Relaxed point defects in CaO (Fm-3m)

Each is one defect in a periodic cell, named by the atoms that it adds and removes. Nearby atoms may have rearranged, and its site needn't be the most stable one. Unless it was free, the lattice is the bulk crystal's, which may come from another functional.

F in place of one O atom (Ca27FO26, charge +1), relaxed in r2SCAN:
54
Lattice="-7.1919 0 7.1919 0 7.1919 7.1919 -7.1919 7.1919 0" pbc="T T T"
Ca -4.793 2.4 2.397
O -2.394 2.4 2.396
Ca -0.082 2.401 2.396
Ca -7.192 4.799 2.396
O -4.792 4.799 2.397
Ca -4.792 7.112 2.397
Ca -9.585 7.193 2.397
O -7.17 7.214 2.397
Ca -7.192 2.399 4.796
O -4.792 2.4 4.795
Ca -9.584 4.8 4.797
O -7.186 4.793 4.79
Ca -4.793 4.8 4.796
O -2.399 4.794 4.79
Ca -11.985 7.192 4.796
O -9.591 7.198 4.79
Ca -7.193 7.191 4.797
O -4.793 7.214 4.774
Ca -9.585 9.592 4.796
O -7.17 9.592 4.774
Ca -4.792 9.592 4.877
Ca -4.792 2.4 7.108
Ca -9.585 2.399 7.189
O -7.17 2.4 7.211
Ca -11.984 4.799 7.189
O -9.59 4.793 7.195
Ca -7.193 4.8 7.188
O -4.792 4.778 7.211
Ca -2.392 4.799 7.188
O -11.984 7.214 7.211
Ca -9.584 7.19 7.188
O -7.186 7.198 7.194
Ca -4.793 7.192 7.189
O -2.399 7.198 7.195
O -9.607 9.591 7.21
Ca -7.192 9.592 7.189
O -4.792 9.592 7.19
O -7.186 11.986 7.194
Ca -9.585 4.8 9.588
O -7.17 4.778 9.588
Ca -4.793 4.882 9.588
O -9.606 7.214 9.588
Ca -7.192 7.192 9.588
O -4.792 7.194 9.589
F -11.984 9.592 9.588
Ca -9.503 9.592 9.588
O -7.19 9.592 9.589
O -9.606 11.97 9.589
Ca -7.193 4.8 11.989
Ca -9.585 7.191 11.989
O -7.187 7.198 11.982
O -9.607 9.592 11.966
O -11.984 11.97 11.966
Ca -7.193 7.192 14.38

F in place of one O atom (Ca27FO26, charge +1), loosely relaxed in HSE06:
54
Lattice="-7.1919 0 7.1919 0 7.1919 7.1919 -7.1919 7.1919 0" pbc="T T T"
Ca -4.793 2.4 2.397
O -2.398 2.4 2.397
Ca -0.099 2.4 2.397
Ca -7.192 4.8 2.397
O -4.793 4.794 2.396
Ca -4.792 7.093 2.396
Ca -9.585 7.192 2.396
O -7.168 7.216 2.396
Ca -7.192 2.401 4.796
O -4.792 2.4 4.791
Ca -9.584 4.799 4.796
O -7.187 4.795 4.791
Ca -4.793 4.799 4.796
O -2.398 4.794 4.791
Ca -11.983 7.192 4.796
O -9.589 7.197 4.79
Ca -7.191 7.193 4.796
O -4.792 7.216 4.771
Ca -9.585 9.591 4.797
O -7.168 9.593 4.772
Ca -4.793 9.591 4.894
Ca -4.792 2.399 7.09
Ca -9.585 2.401 7.189
O -7.167 2.4 7.214
Ca -11.985 4.8 7.189
O -9.59 4.795 7.194
Ca -7.193 4.8 7.188
O -4.793 4.775 7.213
Ca -2.393 4.801 7.188
O -11.984 7.216 7.213
Ca -9.584 7.193 7.188
O -7.186 7.197 7.194
Ca -4.792 7.192 7.188
O -2.398 7.199 7.194
O -9.609 9.593 7.214
Ca -7.192 9.592 7.189
O -4.792 9.592 7.194
O -7.187 11.986 7.195
Ca -9.586 4.799 9.588
O -7.168 4.775 9.589
Ca -4.793 4.897 9.589
O -9.609 7.216 9.588
Ca -7.193 7.192 9.588
O -4.792 7.197 9.588
F -11.985 9.591 9.588
Ca -9.486 9.59 9.589
O -7.187 9.592 9.588
O -9.609 11.966 9.588
Ca -7.193 4.801 11.989
Ca -9.584 7.192 11.988
O -7.186 7.198 11.983
O -9.61 9.592 11.964
O -11.984 11.967 11.964
Ca -7.192 7.192 14.381

F in place of one O atom (Ca27FO26, atomic moments summing to 0.4 μB), relaxed in HSE06:
54
Lattice="-7.1919 0 7.1919 0 7.1919 7.1919 -7.1919 7.1919 0" pbc="T T T"
Ca -2.4 0.007 2.394
O -2.4 2.402 2.396
Ca -0.095 2.404 2.395
Ca -7.19 4.802 2.395
O -4.792 4.8 2.395
Ca -4.801 7.1 2.395
O -7.179 7.217 2.398
Ca -4.795 0.003 4.795
Ca -7.195 2.404 4.793
O -4.796 2.402 4.793
Ca -2.398 2.401 4.793
Ca -9.592 4.798 4.796
O -7.196 4.798 4.791
Ca -4.801 4.801 4.795
O -2.403 4.797 4.792
Ca -0.004 4.801 4.796
O -9.59 7.198 4.79
Ca -7.19 7.195 4.797
O -4.792 7.218 4.772
O -7.176 9.594 4.773
Ca -4.798 9.594 4.884
Ca -4.797 2.404 7.098
Ca -7.193 0.002 7.191
Ca -9.588 2.403 7.19
O -7.174 2.401 7.209
O -9.595 4.798 7.194
Ca -7.195 4.801 7.187
O -4.797 4.78 7.21
Ca -2.4 4.801 7.19
O -11.985 7.219 7.21
Ca -9.589 7.196 7.188
O -7.193 7.2 7.194
Ca -4.797 7.195 7.187
O -2.4 7.2 7.191
O -9.61 9.594 7.208
Ca -7.194 9.594 7.189
O -4.795 9.595 7.189
O -7.195 11.989 7.192
Ca -9.586 4.799 9.589
O -7.173 4.782 9.588
Ca -4.795 4.894 9.586
O -9.613 7.216 9.588
Ca -7.197 7.198 9.589
O -4.797 7.196 9.587
F -11.988 9.592 9.587
Ca -9.502 9.595 9.587
O -7.195 9.596 9.587
Ca -4.799 9.594 9.587
O -9.607 11.974 9.59
Ca -9.588 7.195 11.988
O -7.192 7.2 11.984
O -9.612 9.592 11.966
O -11.99 11.971 11.964
Ca -11.992 11.995 14.379

La in place of one Ca atom (Ca26LaO27, charge +1), loosely relaxed in r2SCAN:
54
Lattice="-7.1919 0 7.1919 0 7.1919 7.1919 -7.1919 7.1919 0" pbc="T T T"
Ca -2.428 2.429 0.002
Ca -2.426 0.003 2.422
Ca -4.789 2.402 2.399
O -2.392 2.393 2.39
O -4.798 4.801 2.384
Ca -2.399 4.791 2.397
O -7.187 7.188 2.404
O -4.801 2.387 4.796
Ca -2.4 2.401 4.792
O -7.186 4.799 4.795
Ca -4.785 4.785 4.783
O -2.386 4.802 4.794
O -9.589 7.191 4.787
Ca -7.194 7.197 4.8
O -4.796 7.186 4.792
O -7.19 9.593 4.787
La -7.19 0.004 7.186
O -7.186 2.412 7.181
Ca -4.758 2.431 7.187
O -9.587 4.794 7.186
Ca -7.191 4.806 7.192
O -4.793 4.796 7.185
Ca -2.428 4.76 7.186
O -11.972 7.194 7.188
Ca -9.577 7.193 7.183
O -7.189 7.193 7.189
Ca -4.802 7.194 7.189
O -2.408 7.187 7.182
O -9.586 9.588 7.193
Ca -7.191 9.58 7.183
O -4.793 9.59 7.188
O -7.191 11.975 7.189
Ca -7.193 2.427 9.613
O -7.19 4.793 9.586
Ca -11.948 7.192 9.619
O -9.585 7.19 9.579
Ca -7.189 7.188 9.578
O -4.792 7.193 9.584
O -11.991 9.583 9.578
Ca -9.591 9.592 9.596
O -7.189 9.585 9.579
Ca -7.189 11.948 9.623
Ca -11.981 11.984 9.589
O -9.58 11.993 9.576
Ca -9.622 7.196 11.943
Ca -4.761 7.187 11.949
Ca -7.193 9.625 11.942
Ca -7.186 4.766 11.95
O -7.191 7.195 11.971
Ca -11.981 9.588 11.977
O -9.583 9.585 11.995
O -11.987 11.988 11.988
Ca -9.588 11.983 11.976
Ca -11.951 11.955 14.378

La in place of one Ca atom (Ca26LaO27, charge -1), relaxed in r2SCAN:
54
Lattice="-7.1919 0 7.1919 0 7.1919 7.1919 -7.1919 7.1919 0" pbc="T T T"
O -2.39 2.393 2.39
Ca -7.183 4.771 2.413
O -4.787 4.786 2.393
Ca -7.186 9.596 2.416
O -7.185 7.182 2.454
O -4.79 2.39 4.788
O -7.188 4.774 4.788
Ca -4.788 4.793 4.786
O -2.39 4.789 4.789
O -9.58 7.182 4.791
Ca -7.183 7.183 4.797
O -4.786 7.187 4.789
Ca -9.585 9.578 4.783
O -7.184 9.591 4.79
O -7.167 2.409 7.181
Ca -11.95 4.773 7.186
O -9.572 4.777 7.186
Ca -7.181 4.802 7.181
O -4.788 4.778 7.186
O -11.9 7.191 7.183
Ca -9.561 7.184 7.185
O -7.181 7.182 7.18
Ca -4.799 7.184 7.183
O -2.458 7.172 7.184
Ca -11.945 9.599 7.184
O -9.575 9.588 7.184
Ca -7.183 9.563 7.182
O -4.792 9.59 7.185
Ca -2.414 9.594 7.183
Ca -9.608 11.957 7.185
O -7.195 11.955 7.179
Ca -9.586 4.791 9.585
O -7.187 4.775 9.572
Ca -11.966 7.183 9.596
O -9.583 7.182 9.578
Ca -7.187 7.184 9.562
O -4.789 7.188 9.577
O -11.98 9.583 9.581
Ca -9.582 9.577 9.584
O -7.182 9.592 9.574
Ca -4.783 9.58 9.585
Ca -11.979 11.986 9.586
O -9.581 11.98 9.581
Ca -9.597 14.38 9.598
Ca -7.184 4.77 11.946
O -7.183 7.182 11.902
Ca -7.188 9.596 11.948
Ca -9.594 7.189 11.963
Ca -11.977 9.579 11.978
O -9.583 9.586 11.976
O -11.979 11.977 11.978
Ca -9.586 11.984 11.979
Ca -11.964 14.375 11.962
La -14.37 14.373 14.369

La in place of one Ca atom (Ca26LaO27, charge -3, atomic moments summing to 1 μB), loosely relaxed in r2SCAN:
54
Lattice="-7.1919 0 7.1919 0 7.1919 7.1919 -7.1919 7.1919 0" pbc="T T T"
Ca -2.389 0 2.388
O -2.407 2.408 2.403
Ca -7.189 4.801 2.387
O -4.781 4.785 2.405
O -7.19 7.191 2.524
Ca -7.188 2.391 4.796
O -4.784 2.405 4.786
O -7.194 4.795 4.792
Ca -4.795 4.797 4.79
O -2.404 4.785 4.785
O -9.586 7.185 4.793
Ca -7.191 7.194 4.806
O -4.796 7.196 4.791
Ca -2.39 7.189 4.799
Ca -9.584 9.585 4.789
O -7.184 9.591 4.791
O -7.197 2.54 7.187
O -9.586 4.794 7.188
Ca -7.187 4.816 7.189
O -4.798 4.798 7.185
Ca -2.388 4.806 7.189
O -11.834 7.183 7.187
Ca -9.562 7.196 7.19
O -7.188 7.191 7.185
Ca -4.813 7.188 7.187
O -2.542 7.201 7.189
Ca -11.993 9.579 7.19
O -9.583 9.587 7.184
Ca -7.194 9.566 7.188
O -4.794 9.591 7.189
O -7.183 11.843 7.187
Ca -7.191 2.387 9.579
Ca -9.585 4.796 9.584
O -7.192 4.793 9.585
Ca -4.793 4.797 9.58
Ca -11.991 7.192 9.578
O -9.586 7.189 9.585
Ca -7.19 7.19 9.563
O -4.795 7.196 9.583
O -11.977 9.597 9.593
Ca -9.586 9.588 9.578
O -7.187 9.588 9.584
Ca -4.794 9.589 9.585
O -9.594 11.98 9.592
O -7.19 7.193 11.847
Ca -7.191 4.805 11.988
Ca -4.799 7.193 11.988
Ca -11.983 9.589 11.986
O -9.596 9.597 11.965
O -11.975 11.977 11.966
Ca -9.587 11.984 11.985
La -7.188 7.191 14.378
Ca -9.579 9.578 14.376
Ca -11.994 11.998 14.377

La in place of one Ca atom (Ca26LaO27, charge -2, atomic moments summing to 1.5 μB), loosely relaxed in r2SCAN:
54
Lattice="-7.1919 0 7.1919 0 7.1919 7.1919 -7.1919 7.1919 0" pbc="T T T"
O -2.396 2.398 2.398
O -4.778 4.779 2.401
O -7.184 7.183 2.502
O -4.779 2.397 4.78
O -7.188 4.788 4.782
Ca -4.79 4.787 4.79
O -2.399 4.78 4.781
O -9.578 7.182 4.785
Ca -7.182 7.184 4.8
O -4.786 7.186 4.784
Ca -9.58 9.582 4.787
O -7.182 9.579 4.786
O -7.199 2.528 7.185
O -9.583 4.784 7.184
Ca -7.179 4.808 7.182
O -4.788 4.791 7.184
O -11.846 7.171 7.183
Ca -9.559 7.186 7.185
O -7.182 7.184 7.181
Ca -4.805 7.181 7.183
O -2.519 7.196 7.183
Ca -11.988 9.575 7.183
O -9.58 9.576 7.181
Ca -7.189 9.56 7.186
O -4.785 9.582 7.183
O -7.168 11.84 7.182
Ca -9.572 11.985 7.184
Ca -9.58 4.787 9.579
O -7.187 4.788 9.581
Ca -4.789 4.788 9.578
Ca -11.98 7.187 9.579
O -9.582 7.181 9.584
Ca -7.186 7.184 9.561
O -4.789 7.187 9.582
Ca -14.371 9.579 9.579
O -11.968 9.59 9.586
Ca -9.577 9.58 9.575
O -7.179 9.579 9.585
Ca -4.786 9.581 9.578
O -9.59 11.97 9.587
Ca -7.187 11.98 9.575
Ca -9.582 14.374 9.58
O -7.182 7.184 11.859
Ca -9.579 7.183 11.98
Ca -11.98 9.58 11.98
O -9.59 9.59 11.964
Ca -7.182 9.579 11.984
Ca -14.38 11.98 11.98
O -11.971 11.97 11.967
Ca -9.581 11.98 11.981
Ca -11.977 14.378 11.979
Ca -9.578 9.577 14.373
Ca -11.982 11.982 14.377
La -14.375 14.376 14.373

La in place of one Ca atom (Ca26LaO27, charge +1), relaxed in HSE06:
54
Lattice="-7.1919 0 7.1919 0 7.1919 7.1919 -7.1919 7.1919 0" pbc="T T T"
Ca -4.792 2.399 2.393
O -2.391 2.393 2.389
O -4.798 4.8 2.388
O -7.189 7.191 2.397
O -4.795 2.393 4.793
Ca -2.395 2.398 4.791
O -7.19 4.795 4.79
Ca -4.792 4.794 4.789
O -2.392 4.797 4.793
O -9.588 7.192 4.788
Ca -7.19 7.192 4.803
O -4.793 7.191 4.79
O -7.189 9.59 4.787
La -7.19 0 7.188
O -7.188 2.402 7.186
Ca -4.757 2.433 7.187
O -9.589 4.792 7.186
Ca -7.191 4.807 7.188
O -4.793 4.795 7.187
Ca -2.431 4.759 7.187
O -11.98 7.193 7.188
Ca -9.574 7.19 7.187
O -7.189 7.191 7.187
Ca -4.805 7.193 7.188
O -2.399 7.189 7.187
O -9.586 9.588 7.188
Ca -7.188 9.576 7.186
O -4.79 9.59 7.186
O -7.192 11.981 7.188
Ca -7.189 2.43 9.618
Ca -9.588 4.794 9.585
O -7.19 4.793 9.586
Ca -4.792 4.795 9.584
Ca -11.949 7.194 9.62
O -9.587 7.192 9.584
Ca -7.189 7.191 9.573
O -4.791 7.192 9.585
Ca -2.429 7.191 9.619
O -11.988 9.587 9.581
Ca -9.588 9.59 9.585
O -7.19 9.589 9.583
O -9.584 11.99 9.58
Ca -7.191 11.951 9.621
Ca -7.19 4.76 11.948
Ca -9.623 7.191 11.947
Ca -4.758 7.192 11.948
Ca -7.189 9.625 11.946
O -7.19 7.192 11.979
Ca -11.984 9.589 11.981
O -9.583 9.585 11.987
O -11.988 11.99 11.985
Ca -9.587 11.986 11.98
Ca -9.621 9.623 14.38
Ca -11.95 11.952 14.379

La in place of one Ca atom (Ca26LaO27, charge -1), relaxed in HSE06:
54
Lattice="-7.1919 0 7.1919 0 7.1919 7.1919 -7.1919 7.1919 0" pbc="T T T"
O -2.392 2.395 2.392
Ca -7.178 4.777 2.419
O -4.782 4.781 2.394
Ca -9.591 7.189 2.401
Ca -4.779 7.179 2.399
Ca -7.188 9.59 2.42
O -7.185 7.183 2.48
O -4.788 2.389 4.786
O -7.186 4.772 4.795
Ca -4.785 4.794 4.782
O -2.388 4.786 4.786
O -9.578 7.18 4.793
Ca -7.183 7.184 4.797
O -4.788 7.188 4.792
Ca -9.582 9.574 4.781
O -7.181 9.596 4.796
O -7.161 2.4 7.184
Ca -11.952 4.782 7.183
O -9.568 4.775 7.183
Ca -7.182 4.794 7.183
O -4.794 4.776 7.183
Ca -2.425 4.769 7.183
O -11.886 7.201 7.183
Ca -9.568 7.184 7.184
O -7.183 7.185 7.183
Ca -4.798 7.183 7.183
O -2.48 7.167 7.184
Ca -11.943 9.599 7.183
O -9.575 9.591 7.182
Ca -7.186 9.576 7.184
O -4.8 9.592 7.182
Ca -2.417 9.586 7.182
O -7.208 11.97 7.183
Ca -9.584 4.79 9.582
O -7.186 4.772 9.571
O -9.58 7.18 9.575
Ca -7.185 7.184 9.569
O -4.79 7.188 9.573
O -11.979 9.582 9.579
Ca -9.58 9.573 9.583
O -7.18 9.595 9.572
Ca -4.781 9.577 9.581
Ca -11.977 11.986 9.584
O -9.579 11.978 9.579
Ca -7.178 4.778 11.947
O -7.184 7.185 11.886
Ca -7.189 9.591 11.948
Ca -9.589 7.189 11.968
Ca -11.975 9.577 11.976
O -9.585 9.587 11.971
O -11.975 11.973 11.972
Ca -9.585 11.983 11.976
Ca -11.969 14.37 11.967
La -14.374 14.377 14.373

La in place of one Ca atom (Ca26LaO27, charge -2, atomic moments summing to 1.4 μB), relaxed in HSE06:
54
Lattice="-7.1919 0 7.1919 0 7.1919 7.1919 -7.1919 7.1919 0" pbc="T T T"
O -2.398 2.401 2.401
O -4.775 4.776 2.406
O -7.185 7.183 2.546
O -4.775 2.4 4.777
O -7.188 4.789 4.785
Ca -4.793 4.789 4.791
O -2.403 4.776 4.778
O -9.577 7.182 4.789
Ca -7.182 7.184 4.797
O -4.786 7.186 4.786
Ca -9.577 9.579 4.786
O -7.181 9.579 4.79
O -7.197 2.562 7.186
O -9.581 4.785 7.183
Ca -7.18 4.805 7.182
O -4.79 4.793 7.184
O -11.814 7.174 7.183
Ca -9.564 7.184 7.186
O -7.182 7.185 7.18
Ca -4.8 7.183 7.183
O -2.551 7.193 7.184
Ca -11.997 9.568 7.182
O -9.579 9.574 7.179
Ca -7.188 9.564 7.187
O -4.787 9.582 7.182
O -7.171 11.807 7.181
Ca -9.563 11.992 7.184
Ca -9.579 4.787 9.578
O -7.187 4.788 9.578
Ca -4.791 4.791 9.578
Ca -11.991 7.186 9.57
O -9.582 7.181 9.582
Ca -7.186 7.183 9.563
O -4.79 7.187 9.579
Ca -14.371 9.567 9.57
O -11.962 9.594 9.588
Ca -9.573 9.578 9.573
O -7.177 9.578 9.583
Ca -4.785 9.581 9.576
O -9.594 11.966 9.59
Ca -7.186 11.991 9.565
Ca -9.573 14.374 9.572
O -7.183 7.185 11.816
Ca -9.569 7.183 11.99
Ca -11.981 9.579 11.98
O -9.593 9.593 11.959
Ca -7.182 9.569 11.995
Ca -14.379 11.992 11.989
O -11.969 11.966 11.964
Ca -9.581 11.981 11.982
Ca -11.987 14.376 11.988
Ca -9.57 9.567 14.373
Ca -11.991 11.992 14.377
La -14.374 14.376 14.373

La in place of one Ca atom (Ca26LaO27, atomic moments summing to 0.4 μB), relaxed in HSE06:
54
Lattice="-7.1919 0 7.1919 0 7.1919 7.1919 -7.1919 7.1919 0" pbc="T T T"
Ca -2.409 0.002 2.412
Ca -4.788 2.394 2.396
O -2.393 2.4 2.396
Ca -7.186 4.776 2.422
O -4.791 4.792 2.396
O -7.187 7.192 2.445
Ca -7.189 9.608 2.423
O -4.792 2.397 4.793
Ca -9.588 4.798 4.792
O -7.188 4.785 4.793
Ca -4.789 4.798 4.791
O -2.391 4.793 4.793
O -9.586 7.19 4.792
Ca -7.187 7.192 4.802
O -4.788 7.192 4.79
Ca -9.587 9.585 4.791
O -7.187 9.598 4.793
O -7.177 2.408 7.188
Ca -11.952 4.775 7.189
O -9.58 4.786 7.19
Ca -7.187 4.805 7.187
O -4.794 4.789 7.189
Ca -2.426 4.77 7.19
O -11.932 7.199 7.187
Ca -9.576 7.19 7.188
O -7.189 7.191 7.19
Ca -4.803 7.192 7.187
O -2.447 7.184 7.189
Ca -11.948 9.613 7.19
O -9.579 9.594 7.189
Ca -7.186 9.578 7.187
O -4.793 9.597 7.19
Ca -2.421 9.607 7.189
O -7.197 11.974 7.188
Ca -9.589 4.798 9.588
O -7.189 4.786 9.582
Ca -4.789 4.799 9.588
Ca -11.964 7.19 9.603
O -9.585 7.191 9.585
Ca -7.186 7.192 9.578
O -4.788 7.194 9.583
O -11.984 9.59 9.587
Ca -9.588 9.585 9.587
O -7.188 9.598 9.582
O -9.583 11.986 9.587
O -7.187 7.192 11.933
Ca -7.186 4.776 11.953
Ca -9.601 7.193 11.965
Ca -4.773 7.189 11.963
Ca -11.98 9.585 11.984
O -9.585 9.591 11.982
Ca -7.19 9.608 11.954
O -11.982 11.983 11.983
La -7.19 7.191 14.381

La in place of one Ca atom (Ca26LaO27, charge -3, atomic moments summing to 0.9 μB), relaxed in HSE06:
54
Lattice="-7.1919 0 7.1919 0 7.1919 7.1919 -7.1919 7.1919 0" pbc="T T T"
Ca -2.377 0.004 2.379
O -2.412 2.413 2.41
Ca -7.186 4.818 2.376
O -4.775 4.781 2.411
Ca -7.194 9.563 2.376
O -7.189 7.191 2.569
O -4.779 2.408 4.785
O -7.196 4.795 4.795
Ca -4.798 4.799 4.789
O -2.408 4.781 4.783
O -9.585 7.184 4.798
Ca -7.191 7.194 4.803
O -4.797 7.197 4.795
Ca -9.58 9.582 4.787
O -7.183 9.592 4.796
O -7.19 2.571 7.188
O -9.583 4.795 7.188
Ca -7.189 4.809 7.189
O -4.801 4.8 7.184
Ca -2.381 4.815 7.19
O -11.801 7.188 7.186
Ca -9.567 7.194 7.19
O -7.187 7.191 7.184
Ca -4.807 7.19 7.187
O -2.574 7.196 7.189
Ca -12 9.57 7.192
O -9.58 9.584 7.182
Ca -7.192 9.573 7.188
O -4.798 9.589 7.191
O -7.191 11.811 7.187
Ca -9.584 4.796 9.583
O -7.193 4.792 9.581
Ca -4.795 4.799 9.578
Ca -12.003 7.189 9.568
O -9.584 7.188 9.582
Ca -7.19 7.19 9.565
O -4.796 7.197 9.578
O -11.974 9.6 9.597
Ca -9.583 9.587 9.577
O -7.186 9.589 9.581
Ca -4.794 9.59 9.585
O -9.598 11.977 9.595
O -7.191 7.193 11.802
Ca -7.189 4.82 12
Ca -9.57 7.192 12.001
Ca -4.812 7.19 11.997
Ca -11.983 9.59 11.989
O -9.601 9.6 11.956
Ca -7.19 9.567 12
O -11.97 11.973 11.958
Ca -9.587 11.983 11.987
La -7.187 7.191 14.378
Ca -9.565 9.562 14.374
Ca -12.008 12.014 14.376

In in place of one Ca atom (Ca26InO27, charge +1), loosely relaxed in r2SCAN:
54
Lattice="-7.1919 0 7.1919 0 7.1919 7.1919 -7.1919 7.1919 0" pbc="T T T"
O -7.19 7.193 2.272
Ca -4.789 2.4 2.395
O -2.39 2.391 2.387
Ca -7.19 4.792 2.398
O -4.798 4.8 2.387
Ca -2.399 4.79 2.394
O -4.797 2.391 4.795
Ca -2.397 2.4 4.786
O -7.189 4.798 4.794
Ca -4.789 4.791 4.786
O -2.389 4.8 4.795
O -9.584 7.192 4.794
Ca -7.19 7.192 4.787
O -4.796 7.192 4.793
O -7.189 9.585 4.793
O -7.192 2.274 7.187
Ca -4.788 2.403 7.187
O -9.584 4.798 7.186
Ca -7.19 4.793 7.188
O -4.796 4.798 7.188
Ca -2.4 4.791 7.186
O -12.107 7.19 7.186
Ca -9.588 7.193 7.188
O -7.189 7.191 7.186
Ca -4.791 7.192 7.187
O -2.272 7.194 7.188
O -9.585 9.586 7.187
Ca -7.191 9.59 7.187
O -4.796 9.586 7.187
O -7.188 12.109 7.187
Ca -7.19 2.402 9.59
O -7.19 4.798 9.582
Ca -11.981 7.191 9.589
O -9.585 7.191 9.582
Ca -7.19 7.193 9.586
O -4.795 7.191 9.581
Ca -2.399 7.191 9.59
O -11.99 9.584 9.578
Ca -9.59 9.591 9.588
O -7.19 9.588 9.581
Ca -11.981 11.983 9.589
O -9.582 11.991 9.578
Ca -7.188 4.788 11.977
Ca -9.593 7.193 11.978
Ca -4.787 7.191 11.976
Ca -11.98 9.592 11.979
O -9.581 9.584 11.987
Ca -7.19 9.594 11.977
O -11.989 11.992 11.987
Ca -9.589 11.983 11.978
O -7.189 7.191 12.102
In -7.19 7.191 14.38
Ca -9.593 9.594 14.379
Ca -11.98 11.982 14.379

In in place of one Ca atom (Ca63InO64, charge -1), relaxed in r2SCAN:
128
Lattice="-9.5892 0 9.5892 0 9.5892 9.5892 -9.5892 9.5892 0" pbc="T T T"
Ca -2.385 2.385 -0.001
Ca -4.794 4.794 -0.001
In -9.589 9.588 0.001
Ca -2.386 0 2.385
O -2.399 2.399 2.398
O -4.794 4.795 2.399
O -7.19 7.19 2.397
O -9.59 9.589 2.599
Ca -4.794 0 4.793
O -4.795 2.4 4.793
Ca -9.589 4.794 4.793
O -7.189 4.794 4.793
Ca -4.794 4.794 4.793
O -2.4 4.795 4.793
Ca 0 4.794 4.793
Ca -11.983 7.195 4.794
O -9.589 7.178 4.809
Ca -7.194 7.194 4.794
O -4.794 7.189 4.793
O -12 9.589 4.809
Ca -9.589 9.589 4.838
O -7.179 9.589 4.809
Ca -4.794 9.589 4.793
Ca -11.984 11.984 4.794
O -9.589 12 4.809
Ca -7.195 11.983 4.794
Ca -7.204 0 7.203
Ca -9.589 2.385 7.203
O -7.19 2.399 7.188
Ca -11.983 4.795 7.194
O -9.589 4.81 7.177
Ca -7.195 4.795 7.194
O -4.795 4.795 7.188
Ca -14.383 7.195 7.194
O -11.983 7.195 7.194
Ca -9.589 7.191 7.19
O -7.195 7.195 7.193
Ca -4.795 7.195 7.194
O -2.398 7.19 7.189
Ca 0.001 7.204 7.203
O -14.368 9.589 7.177
Ca -11.987 9.589 7.19
O -9.589 9.589 7.211
Ca -7.191 9.589 7.19
O -4.811 9.589 7.177
Ca -2.384 9.589 7.204
Ca -14.383 11.984 7.194
O -11.983 11.983 7.194
Ca -9.589 11.987 7.19
O -7.195 11.983 7.194
Ca -4.795 11.983 7.194
Ca -11.984 14.383 7.194
O -9.589 14.368 7.177
Ca -7.195 14.383 7.194
Ca -7.204 2.385 9.588
O -9.589 2.604 9.589
O -12 4.81 9.588
Ca -9.589 4.841 9.588
O -7.178 4.81 9.588
Ca -4.794 4.795 9.588
O -14.368 7.178 9.589
Ca -11.988 7.191 9.588
O -9.589 7.213 9.588
Ca -7.191 7.191 9.587
O -4.81 7.178 9.588
Ca -2.385 7.204 9.588
O -16.575 9.589 9.588
Ca -14.337 9.589 9.588
O -11.965 9.589 9.588
Ca -9.589 9.589 9.587
O -7.213 9.589 9.588
Ca -4.841 9.589 9.587
O -2.603 9.589 9.591
O -14.368 12 9.588
Ca -11.987 11.987 9.587
O -9.589 11.965 9.588
Ca -7.191 11.987 9.588
O -4.81 12 9.588
Ca -9.589 14.337 9.588
O -12 14.368 9.588
O -7.178 14.368 9.588
O -9.589 16.575 9.589
Ca -9.589 2.386 11.973
Ca -11.983 4.796 11.983
O -9.589 4.81 11.999
Ca -7.195 4.795 11.982
Ca -14.383 7.195 11.983
O -11.983 7.195 11.982
Ca -9.589 7.191 11.986
O -7.195 7.195 11.981
Ca -4.796 7.195 11.983
Ca -16.792 9.589 11.973
O -14.368 9.589 11.999
Ca -11.987 9.589 11.986
O -9.589 9.589 11.963
Ca -7.191 9.589 11.986
O -4.81 9.589 11.999
O -16.779 11.988 11.987
Ca -14.383 11.983 11.983
O -11.983 11.983 11.981
Ca -9.59 11.987 11.986
O -7.195 11.983 11.982
Ca -4.796 11.984 11.982
O -14.384 14.384 11.988
Ca -11.984 14.383 11.983
O -9.589 14.368 11.999
Ca -7.195 14.382 11.983
O -11.988 16.779 11.987
Ca -9.59 16.792 11.974
Ca -9.589 9.589 14.335
Ca -11.983 7.195 14.381
O -9.589 7.178 14.367
Ca -7.194 7.194 14.381
O -12 9.59 14.367
O -7.177 9.589 14.367
O -14.384 11.989 14.383
Ca -11.984 11.984 14.381
O -9.59 12 14.367
Ca -7.195 11.983 14.381
O -16.778 14.383 14.383
Ca -14.384 14.384 14.383
O -11.989 14.384 14.383
O -14.383 16.778 14.383
O -9.588 9.589 16.571
O -11.988 11.987 16.778
O -14.384 14.384 16.777
O -16.779 16.78 16.778
Ca -16.793 16.793 19.176
